Relaxed structures: P-3m1 PtSe2(0001) on Fd-3m TiW(100) [bcc (100)]

5 cells of PtSe2(0001) on 3 of TiW(100), with [1-100] along [001]; the film is strained by +2.0% and −1.9% in the plane and +0.1% along its normal. The learned potential PET-MAD placed the film on the substrate, for up to three pairs of terminations. DFT then relaxed up to 6 Å on each side of the interface, with the rest of the substrate held and the rest of the film rigid, and the same atoms of each slab alone.

The interface (15 Pt, 30 Se, 24 Ti and 24 W atoms), relaxed in r2SCAN+rVV10:
93
Lattice="4.4839 4.4839 0 -8.9677 4.4839 0 0 0 40.32" pbc="T T F"
Ti -6.72 4.485 6.981
Ti -2.236 4.485 6.981
Ti 2.248 4.485 6.981
W -0.001 2.241 7.23
W -4.485 6.725 7.23
W -0.001 6.725 7.23
Ti -2.242 2.241 8.56
W -4.483 4.483 8.58
W 0 4.483 8.58
Ti -6.725 6.724 8.56
Ti -2.242 6.724 8.56
W -4.484 8.966 8.58
Ti -0.003 2.242 10.15
W -6.726 4.483 10.19
W -2.242 4.483 10.19
W 2.242 4.483 10.19
Ti -4.487 6.726 10.15
Ti -0.003 6.726 10.15
Ti 0 0 11.758
W -2.242 2.242 11.758
W 2.242 2.242 11.758
Ti -4.484 4.484 11.758
Ti 0 4.484 11.758
W -2.242 6.726 11.758
W -4.486 2.244 13.326
W -0.001 2.243 13.329
Ti -6.733 4.483 13.345
Ti -2.239 4.488 13.333
Ti 2.247 4.483 13.343
W -4.486 6.723 13.335
Ti -2.233 2.252 14.941
W -4.476 4.497 14.929
W 0 4.482 14.934
W 4.47 4.486 14.945
Ti -6.729 6.718 14.968
Ti -2.252 6.722 14.95
Ti -4.481 2.25 16.466
Ti 0.004 2.243 16.506
W -6.748 4.491 16.511
W -2.239 4.503 16.473
W 2.251 4.463 16.498
Ti -4.498 6.722 16.511
W -2.228 2.246 17.923
W -6.743 6.647 18.002
W -2.263 6.741 17.957
Ti -4.595 4.41 18.222
Ti 0.102 4.58 18.197
Ti -0.07 0.046 18.271
Se -2.243 4.488 19.272
Se -4.532 6.793 19.283
Se 0.109 2.291 19.364
Se -5.681 3.196 20.109
Se 1.459 5.624 20.063
Pt -6.129 5.518 20.763
Pt -0.924 0.474 21.147
Pt -4.047 2.634 21.986
Se 2.378 3.032 22.101
Pt -0.053 2.993 22.203
Se -7.798 4.348 22.241
Pt -2.373 6.506 22.202
Se -4.202 5.016 22.627
Se -0.596 5.145 23.023
Se -2.003 2.075 23.152
Se 0.337 1.247 25.555
Se -5.941 3.041 25.555
Se -2.353 3.937 25.555
Se 1.234 4.834 25.555
Se -5.044 6.628 25.555
Pt -3.863 2.429 26.859
Pt -0.276 3.326 26.859
Pt 3.311 4.223 26.859
Pt -6.554 5.12 26.859
Pt -2.967 6.016 26.859
Se -1.784 1.817 28.16
Se 1.803 2.713 28.16
Se -4.475 4.507 28.16
Se -0.888 5.404 28.16
Se -3.578 8.094 28.16
Se 0.26 1.157 30.861
Se -2.431 3.848 30.861
Se 1.156 4.745 30.861
Se -5.121 6.538 30.861
Se -1.534 7.435 30.861
Pt -3.943 2.336 32.147
Pt -0.356 3.232 32.147
Pt 3.232 4.129 32.147
Pt -6.633 5.026 32.147
Pt -3.046 5.923 32.147
Se -1.867 1.72 33.453
Se 1.72 2.617 33.453
Se -4.557 4.411 33.453
Se -0.97 5.308 33.453
Se -3.661 7.998 33.453

The strained slab of P-3m1 PtSe2(0001) alone (15 Pt and 30 Se atoms), relaxed in r2SCAN+rVV10:
45
Lattice="4.4839 4.4839 0 -8.9677 4.4839 0 0 0 26.88" pbc="T T F"
Se 0.412 1.333 6.848
Se -5.865 3.126 6.846
Se -2.278 4.024 6.846
Se 1.309 4.921 6.846
Se -4.968 6.713 6.847
Pt -3.789 2.512 8.154
Pt -0.202 3.408 8.153
Pt 3.385 4.305 8.154
Pt -6.479 5.202 8.155
Pt -2.892 6.099 8.154
Se -1.715 1.896 9.44
Se 1.871 2.792 9.441
Se -4.405 4.585 9.44
Se -0.819 5.483 9.441
Se -3.509 8.172 9.441
Se 0.317 1.248 12.136
Se -5.96 3.041 12.136
Se -2.373 3.938 12.136
Se 1.214 4.835 12.136
Se -5.064 6.628 12.136
Pt -3.883 2.43 13.439
Pt -0.296 3.327 13.439
Pt 3.291 4.224 13.439
Pt -6.574 5.12 13.439
Pt -2.987 6.017 13.439
Se -1.804 1.817 14.741
Se 1.783 2.714 14.741
Se -4.495 4.508 14.741
Se -0.908 5.404 14.741
Se -3.598 8.095 14.741
Se 0.24 1.158 17.441
Se -2.451 3.849 17.441
Se 1.136 4.745 17.441
Se -5.141 6.539 17.441
Se -1.554 7.436 17.441
Pt -3.963 2.337 18.728
Pt -0.376 3.233 18.728
Pt 3.212 4.13 18.728
Pt -6.653 5.027 18.728
Pt -3.066 5.924 18.728
Se -1.887 1.721 20.034
Se 1.7 2.618 20.034
Se -4.577 4.412 20.034
Se -0.99 5.308 20.034
Se -3.681 7.999 20.034
